Relaxed structures: amorphous C46N31Si23 at 2.787 g/cm³

A learned potential made each cell by melting and quenching, and DFT then relaxed it at 0 K.

A cell of the glass, at a fixed density (C47N32Si23), relaxed in r2SCAN+rVV10:
102
Lattice="9.9608 0 0 0 9.9608 0 0 0 9.9608" pbc="T T T"
Si 5.97 9.704 0.277
N 1.696 0 0.36
C 4.243 1.633 0.402
Si 1.069 3.57 0.398
N 0.79 5.334 0.36
Si 9.235 6.298 0.564
C 3.884 2.862 0.847
N 9.249 2.866 0.763
Si 1.351 8.278 0.763
Si 7.774 3.603 1.034
N 5.351 5.887 0.959
N 2.701 7.252 0.975
N 4.691 0.536 1.148
Si 4.424 7.284 1.145
Si 8.85 9.56 1.119
N 9.629 7.952 1.237
N 7.184 9.896 1.472
Si 1.447 0.866 1.79
N 1.674 2.573 1.813
N 8.331 5.122 1.754
N 6.529 2.82 2.053
C 4.168 3.549 2.121
N 9.808 0.484 2.202
N 4.905 8.179 2.573
Si 4.18 9.794 2.629
Si 6.578 1.186 2.657
C 5.45 3.552 2.664
C 3.1 4.264 2.835
C 2.033 3.306 2.904
N 2.478 9.933 2.866
C 7.966 5.227 3.017
C 7.752 6.579 3.507
N 5.119 0.83 3.632
Si 9.385 1.164 3.673
C 9.108 7.078 3.736
Si 6.133 7.557 3.725
C 9.901 2.925 3.783
C 3.404 5.362 3.756
N 7.714 1.148 3.922
C 5.59 4.24 3.898
C 0.4 7.094 3.889
C 1.306 3.094 4.123
C 7.891 4.203 4.09
C 4.729 5.277 4.224
C 1.674 7.428 4.282
Si 1.84 9.381 4.39
C 2.804 6.58 4.451
C 8.999 3.576 4.651
N 7.047 8.596 4.727
N 0.25 0.057 4.785
C 6.71 4.034 4.79
C 5.141 6.429 5.072
Si 7.118 0.253 5.206
Si 4.457 1.151 5.219
Si 8.145 7.383 5.339
N 3.027 0.161 5.432
C 1.616 3.237 5.443
C 3.823 6.992 5.395
C 4.184 2.926 5.834
C 2.883 3.374 6.12
C 9.106 3.383 6.065
C 6.638 3.584 6.123
N 5.737 0.569 6.163
C 0.543 3.216 6.423
C 5.914 6.546 6.372
Si 9.639 9.641 6.382
N 7.245 6.438 6.515
N 8.13 0.46 6.62
N 9.176 7.965 6.613
C 5.275 3.403 6.704
C 3.782 7.358 6.735
C 7.867 3.379 6.845
Si 2.634 9.865 7.079
C 5.074 7.148 7.348
N 0.96 0.266 7.368
C 2.705 8.037 7.396
Si 6.677 0.189 7.537
C 2.545 3.674 7.459
C 1.218 3.233 7.673
Si 8.101 7.278 7.851
C 4.959 3.8 7.992
N 3.571 0.86 8.088
N 6.862 8.525 8.19
C 7.888 3.135 8.277
C 1.948 7.428 8.343
C 3.546 3.874 8.444
C 5.639 7.88 8.481
N 0.754 2.743 8.838
N 5.845 0.826 8.892
C 4.443 1.177 8.932
C 5.816 4.338 9.01
N 0.917 8.05 9.016
Si 0.657 9.781 8.953
Si 9.132 2.128 9.201
C 7.092 3.781 9.238
N 8.329 6.394 9.178
N 9.071 0.353 9.447
C 3.602 5.009 9.474
Si 2.205 6.119 9.65
N 5.181 8.195 9.708
C 3.067 3.68 9.899
C 5.031 5.165 9.865

A cell of the glass, at a fixed density (C45N30Si23), relaxed in r2SCAN+rVV10:
98
Lattice="9.8555 0 0 0 9.8555 0 0 0 9.8555" pbc="T T T"
N 5.248 1.808 0.23
N 2.622 2.434 0.4
N 9.092 5.859 0.4
N 6.162 8.828 0.388
N 0.674 0.506 0.464
N 7.921 1.347 0.544
N 6.643 4.342 0.453
Si 8.925 9.809 0.461
Si 2.28 6.424 0.576
N 4.037 6.954 0.697
N 3.307 9.724 0.848
Si 5.214 5.599 0.853
Si 0.127 4.513 0.956
Si 5.673 3.106 1.242
N 1.76 4.927 1.295
Si 7.774 5.303 1.352
N 1.561 7.657 1.412
Si 1.698 9.376 1.406
Si 4.431 8.613 1.489
Si 2.844 3.646 1.588
N 4.44 4.223 1.657
N 6.591 6.483 1.757
Si 6.96 8.208 1.871
N 8.564 8.826 1.903
Si 8.17 2.362 1.971
N 8.72 4.02 2.042
N 6.519 2.39 2.545
C 5.722 9.128 2.903
N 9.134 1.447 3.058
Si 1.939 7.663 3.15
N 3.657 8.159 3.078
N 1.217 9.322 3.132
C 2.46 2.93 3.314
Si 9.358 9.58 3.294
Si 6.07 1.033 3.533
C 3.482 2.162 3.814
C 4.79 8.387 3.806
N 4.43 1.497 3.992
C 1.391 3.335 3.977
C 0.271 3.989 4.246
C 1.489 6.28 4.213
C 8.585 1.967 4.257
C 0.296 5.441 4.385
C 8.914 3.238 4.657
C 7.445 1.113 4.849
C 9.021 6.022 4.923
C 5.146 7.736 4.992
C 8.218 9.578 4.953
C 7.747 8.125 5.205
C 7.877 5.288 5.32
C 1.586 7.198 5.35
C 6.54 7.358 5.262
C 8.998 7.403 5.257
C 7.978 3.923 5.437
C 6.64 5.927 5.528
C 4.071 6.965 5.527
C 0.39 7.95 5.647
C 5.524 5.068 5.816
C 2.815 7.608 5.822
C 4.228 5.637 5.901
C 9.215 0.145 6.021
C 5.64 3.689 6.157
C 0.519 9.266 6.172
C 7.316 1.692 6.311
C 7.06 3.208 6.349
C 3.156 4.899 6.391
C 4.558 2.894 6.62
C 8.856 1.343 6.694
C 2.897 8.727 6.682
C 1.809 9.668 6.711
C 3.279 3.566 6.763
C 6.164 1.09 7.14
C 4.852 1.568 7.119
C 2.275 0.948 7.288
C 9.765 2.174 7.281
N 2.109 3.337 7.531
C 3.929 9.076 7.521
Si 1.723 5.102 7.574
C 1.403 2.053 7.704
N 0.004 5.202 7.721
C 3.727 0.739 7.844
N 7.406 3.677 7.803
N 4.849 8.069 7.976
N 6.495 0.178 8.109
Si 9.134 3.637 8.095
N 7.26 6.497 8.372
Si 6.636 8.239 8.518
Si 6.531 4.943 8.561
Si 8.988 6.419 8.605
N 9.59 8.016 8.637
N 2.369 6.283 8.707
Si 4.045 6.734 8.674
N 4.939 5.335 8.914
C 8.513 8.683 8.913
Si 1.113 2.003 9.564
Si 6.481 0.701 9.729
Si 3.705 1.218 9.716
N 0.018 3.285 9.654

A cell of the glass, at a fixed density (C47N32Si23), relaxed in r2SCAN+rVV10:
102
Lattice="9.9608 0 0 0 9.9608 0 0 0 9.9608" pbc="T T T"
N 0.566 5.21 0.168
Si 5.529 3.313 0.265
N 7.511 0.507 0.431
N 3.824 3.465 0.49
C 6.619 7.361 0.463
N 2.817 7.035 0.709
Si 7.917 3.471 0.803
C 5.194 9.207 0.816
C 6.739 6.008 0.851
N 0.535 8.337 1.001
C 3.032 0.196 1.327
C 8.157 0.743 1.365
C 6.128 8.325 1.366
N 0.889 1.212 1.632
N 6.464 2.85 1.629
C 3.519 6.274 1.604
Si 2.191 8.347 1.718
C 4.357 9.82 1.741
Si 3.394 4.409 1.814
Si 0.272 4.994 1.855
N 9.069 3.741 2.064
C 2.165 1.077 2.193
C 6.651 5.789 2.23
N 1.798 4.47 2.487
Si 9.462 0.679 2.646
Si 9.943 7.987 2.624
N 3.867 6.888 2.704
C 6.345 8.228 2.741
Si 6.238 4.023 2.941
N 9.649 6.294 2.909
C 4.773 0.061 3.065
N 4.489 4.227 3.112
C 6.673 6.918 3.06
N 1.616 8.169 3.328
C 2.751 1.565 3.35
N 9.068 9.17 3.364
C 5.874 9.31 3.637
C 4.027 1.034 3.747
Si 8.713 3.27 3.758
Si 4.112 5.715 3.943
N 9.283 1.679 4.008
N 7.19 3.609 4.225
Si 1.79 4.231 4.169
C 2.364 2.535 4.44
C 6.681 6.558 4.42
Si 9.426 6.023 4.609
N 0.063 4.246 4.744
N 5.505 6.025 4.875
C 4.399 1.478 5.007
N 2.804 5.381 5.028
C 6.157 9.714 4.968
Si 1.547 8.234 5.082
C 7.74 6.346 5.238
Si 9.34 0.658 5.429
C 3.447 2.514 5.529
N 0.937 9.834 5.544
C 5.43 0.788 5.603
N 0.514 6.924 5.648
C 2.001 2.065 5.881
C 5.818 5.329 6.009
C 1.978 0.58 6.112
C 7.033 9.321 6.138
Si 0.384 3.232 6.34
C 7.122 5.716 6.35
N 8.252 9.604 6.327
C 3.013 8.354 6.397
C 4.003 3.449 6.574
N 9.237 1.97 6.669
C 5.261 4.229 6.659
C 3.061 9.87 6.703
Si 3.306 5.505 6.787
N 3.569 7.3 6.941
C 5.557 0.659 7.11
N 6.082 9.263 7.232
Si 0.23 6.403 7.274
N 0.296 4.59 7.413
C 4.059 0.79 7.61
C 7.501 5.691 7.659
C 4.128 2.437 7.836
N 6.501 1.572 7.879
C 5.918 3.972 7.865
C 8.543 6.613 7.989
Si 8.409 1.511 8.173
C 5.58 2.642 8.442
N 2.814 5.141 8.445
N 1.063 7.401 8.444
C 6.782 4.875 8.496
C 6.054 8.824 8.554
C 8.309 7.685 8.752
N 9.802 0.31 8.916
Si 2.979 3.424 8.933
C 3.898 0.19 8.986
Si 0.15 3.906 9.021
N 1.412 2.745 9.103
C 6.926 7.94 9.148
N 8.722 2.874 9.321
Si 9.903 8.545 9.296
Si 1.867 6.257 9.424
C 5.003 9.347 9.398
C 2.82 0.411 9.841
Si 1.091 1.176 9.759
C 6.816 4.801 9.95

A cell of the glass, at a fixed density (C45N30Si23), relaxed in r2SCAN+rVV10:
98
Lattice="9.8555 0 0 0 9.8555 0 0 0 9.8555" pbc="T T T"
N 0.306 5.143 0.013
N 7.693 6.47 0.037
C 3.826 5.306 0.147
C 5.195 5.335 0.127
Si 9.349 6.641 0.397
C 5.952 9.374 0.459
N 6.052 2.858 0.571
C 3.877 7.859 0.693
Si 4.303 2.538 0.84
N 1.301 2.672 0.828
C 7.315 9.633 0.795
Si 1.246 4.424 1.234
Si 6.512 6.113 1.239
C 3.032 5.51 1.398
C 5.06 8.535 1.369
N 0.721 9.739 1.43
C 3.15 7.054 1.593
N 3.466 1.199 1.709
Si 1.696 1.307 1.849
N 5.885 7.429 2.044
N 9.423 7.1 2.056
N 7.772 9.352 2.12
Si 6.347 3.531 2.229
N 7.327 5.038 2.366
Si 9.422 8.853 2.375
C 4.39 3.603 2.626
C 3.671 4.879 2.635
C 4.345 0.752 2.715
N 0.287 4.55 2.692
C 4.81 9.261 2.701
C 2.973 7.552 2.914
Si 8.872 5.714 2.955
Si 6.537 8.585 3.182
N 1.226 1.839 3.368
C 6.956 2.367 3.487
C 3.684 8.587 3.52
Si 0.112 3.144 3.648
C 8.323 2.322 3.745
C 3.278 5.43 3.833
C 2.467 6.592 3.839
C 4.111 2.868 3.943
N 0.241 9.081 3.908
C 4.61 1.445 4.031
C 6.125 1.656 4.398
Si 0.536 0.794 4.506
N 9.006 6.283 4.739
N 1.505 6.676 4.741
N 7.124 8.192 4.655
C 8.785 1.533 4.802
C 3.645 9.006 4.879
Si 0.252 7.827 4.96
C 4.189 0.449 5.114
C 3.674 3.489 5.08
C 3.494 4.914 5.14
N 0.685 3.751 5.214
C 6.338 4.376 5.336
N 6.403 5.542 5.513
Si 0.56 5.385 5.569
Si 7.449 6.896 5.568
C 6.607 1.388 5.692
C 7.992 1.248 5.936
N 1.322 1.008 5.977
N 3.227 2.749 6.212
C 3.498 8.332 6.201
Si 1.517 2.692 6.297
C 4.549 0.547 6.44
C 3.391 5.62 6.356
N 0.278 8.423 6.54
C 3.304 7.048 6.782
C 5.757 1.261 6.932
Si 0.393 0.244 7.143
C 4.019 9.301 7.139
C 8.541 0.845 7.191
N 0.349 5.706 7.22
N 7.84 6.946 7.255
N 5.662 2.661 7.518
C 3.509 4.87 7.582
Si 9.55 7.279 7.623
Si 4.042 3.172 7.669
N 1.001 3.107 7.899
C 6.332 0.521 8.117
C 3.254 6.993 8.247
C 7.712 0.552 8.329
N 8.108 4.145 8.287
Si 9.819 4.402 8.32
Si 7.317 5.755 8.395
C 4.334 9.075 8.471
N 1.183 0.523 8.674
C 3.275 5.63 8.681
Si 6.59 3.382 8.788
N 5.831 4.997 8.759
C 5.506 9.71 9.028
Si 1.735 2.138 9.095
N 3.449 2.446 9.14
C 3.742 7.973 9.127
N 0.106 7.834 9.194
C 8.211 0.16 9.622
Si 0.141 9.523 9.704
